Relaxed structures from a DFT study of a free-standing (201) film of 5 cation layers cut from antipolar orthorhombic (Pbca) ZrO2; indexed on a 10.1 × 5.3 × 5.1 Å cell, bare

They can include metastable forms, forms that only their symmetry keeps from distorting, and reference structures, such as a clean host or a free molecule. Many lattices were held, and may come from another functional. Learned potentials proposed many of the starting structures, and made any amorphous part.

A film (40 O and 20 Zr atoms), relaxed in r2SCAN+rVV10:
60
Lattice="5.2627 0 0 0 14.3113 0 0 0 22.7" pbc="T T F"
O 2.951 12.695 6.999
O 3.833 2.052 7.581
O 1.279 9.002 7.624
O 3.744 9.213 7.58
O 0.561 11.681 7.823
Zr 2.858 0.148 7.867
O 1.331 1.751 7.937
Zr 2.434 10.912 7.851
O 1.762 5.477 8.01
Zr 2.463 3.445 8.091
O 4.348 6.518 8.149
Zr 2.593 7.531 8.252
O 4.618 14.259 8.841
Zr 5.138 9.283 9.078
O 4.001 3.89 9.375
O 3.88 11.031 9.441
Zr 5.101 1.936 9.487
Zr 0.163 5.535 9.465
O 1.966 13.722 9.481
Zr 0.19 12.547 9.585
O 1.289 3.56 9.758
O 1.058 7.508 9.838
O 1.42 10.581 9.804
O 3.457 8.289 10.013
O 3.204 1.723 10.451
O 3.959 5.851 11.046
O 0.532 1 11.188
O 3.942 12.872 11.185
Zr 2.848 10.872 11.32
Zr 2.838 3.778 11.365
O 1.352 5.499 11.39
Zr 2.383 0.18 11.475
Zr 2.478 7.331 11.549
O 1.277 12.49 11.539
O 4.657 10.001 11.805
O 4.777 3.416 11.987
O 1.977 9.258 12.314
O 2.077 2.528 12.791
Zr 5.089 5.51 12.865
Zr 5.075 12.787 12.908
O 3.899 0.28 13.202
O 3.136 4.853 13.243
O 3.94 7.413 13.212
O 3.286 11.683 13.307
Zr 0.124 2.032 13.39
O 1.169 7.155 13.417
O 1.231 0.005 13.472
Zr 0.081 9.175 13.495
O 0.634 11.285 14.068
O 0.515 4.242 14.252
Zr 2.431 3.876 14.813
Zr 2.627 7.585 14.835
Zr 2.645 0.521 14.864
O 3.854 2.28 14.888
O 3.836 9.4 14.94
Zr 2.457 11.056 14.945
O 1.369 9.114 15.242
O 1.321 1.959 15.255
O 2.68 5.779 15.694
O 2.725 12.951 15.701

A film (40 O and 20 Zr atoms), relaxed in r2SCAN+rVV10:
60
Lattice="5.2627 0 0 0 14.3113 0 0 0 22.7" pbc="T T F"
O 2.541 5.3 7.003
O 2.542 12.456 7.003
O 3.928 1.981 7.481
O 3.928 9.137 7.481
Zr 2.818 0.04 7.785
O 1.433 1.686 7.801
Zr 2.818 7.195 7.785
O 1.433 8.842 7.801
Zr 2.638 3.471 7.893
Zr 2.638 10.627 7.893
O 4.696 6.932 8.505
O 4.696 14.088 8.505
Zr 5.173 1.931 9.252
O 4.098 3.941 9.256
Zr 5.173 9.086 9.252
O 4.098 11.097 9.256
O 2.073 6.485 9.418
O 2.073 13.641 9.418
O 1.361 3.681 9.519
O 1.361 10.836 9.519
Zr 0.205 5.557 9.772
Zr 0.205 12.713 9.772
O 3.241 1.694 10.219
O 3.241 8.849 10.219
O 0.498 0.722 10.799
O 0.498 7.877 10.799
O 3.944 5.773 11.14
O 3.944 12.929 11.14
Zr 2.879 3.699 11.285
Zr 2.879 10.855 11.285
Zr 2.392 0.281 11.415
Zr 2.392 7.437 11.415
O 1.329 5.363 11.56
O 1.328 12.519 11.56
O 4.774 3.26 11.901
O 4.774 10.416 11.901
O 2.031 2.288 12.483
O 2.03 9.443 12.482
Zr 5.067 5.579 12.928
Zr 5.067 12.734 12.928
O 3.911 0.3 13.181
O 3.911 7.456 13.181
O 3.199 4.651 13.282
O 3.198 11.807 13.282
O 1.173 0.04 13.444
Zr 0.098 2.05 13.448
O 1.173 7.195 13.444
Zr 0.098 9.206 13.449
O 0.575 4.204 14.196
O 0.575 11.36 14.196
Zr 2.632 0.509 14.806
Zr 2.632 7.665 14.806
O 3.838 2.295 14.899
Zr 2.453 3.941 14.915
O 3.838 9.45 14.899
Zr 2.453 11.097 14.915
O 1.343 1.999 15.219
O 1.343 9.155 15.219
O 2.728 5.836 15.697
O 2.728 12.992 15.697
